Relaxed point defects in CaRh3Si2 (Imma)

Each is one defect in a periodic cell, named by the atoms that it adds and removes. Nearby atoms may have rearranged, and its site needn't be the most stable one. Unless it was free, the lattice is the bulk crystal's, which may come from another functional.

One Ca vacancy (Ca9Rh30Si20), relaxed in r2SCAN:
59
Lattice="0 9.6911 0 3.5138 -4.8455 8.3888 14.0552 0 5.5925" pbc="T T T"
Rh 1.756 2.423 1.366
Si 3.5 0.651 1.676
Si 3.5 4.194 1.676
Rh 1.537 -0.057 2.781
Rh 5.486 -0.034 2.789
Rh 1.537 4.902 2.781
Rh 5.486 4.88 2.789
Si 3.505 -0.929 3.977
Si 3.505 5.774 3.977
Ca 6.845 2.423 4.125
Ca 10.51 2.423 4.241
Rh 5.444 7.268 4.157
Ca 3.085 2.423 4.268
Rh 8.765 7.268 4.257
Si 7.044 -0.699 4.523
Si 7.044 5.545 4.523
Rh 5.004 -0.004 5.593
Rh 9.084 0.001 5.6
Rh 12.091 -0.006 5.582
Rh 5.004 4.85 5.593
Rh 9.084 4.845 5.6
Rh 12.091 4.851 5.582
Si 7.059 0.633 6.689
Si 14.078 0.661 6.724
Si 7.059 4.213 6.689
Si 14.078 4.184 6.724
Ca 3.512 -2.423 6.885
Ca 10.55 7.268 6.857
Rh 5.465 2.423 6.994
Rh 8.593 2.423 6.992
Rh 12.575 2.423 7.005
Si 10.577 1.04 7.133
Si 10.577 3.805 7.133
Ca 14.072 7.268 7.136
Ca 7.02 -2.423 7.17
Si 3.525 0.919 7.204
Si 3.525 3.927 7.204
Rh 8.719 -0.005 8.385
Rh 12.375 -0.031 8.377
Rh 5.498 0.051 8.395
Rh 5.498 4.794 8.395
Rh 8.719 4.85 8.385
Rh 12.375 4.877 8.377
Si 10.524 -1.039 9.643
Ca 7.163 2.423 9.639
Si 10.524 5.885 9.643
Rh 8.528 -2.423 9.808
Rh 12.523 -2.423 9.778
Rh 15.599 -2.423 9.801
Ca 10.911 2.423 9.922
Si 14.024 -0.558 10.077
Si 14.024 5.404 10.077
Rh 12 -0.046 11.212
Rh 16.072 -0.016 11.197
Rh 12 4.891 11.212
Rh 16.072 4.862 11.197
Si 14.03 0.751 12.223
Si 14.03 4.095 12.223
Rh 15.665 2.423 12.663
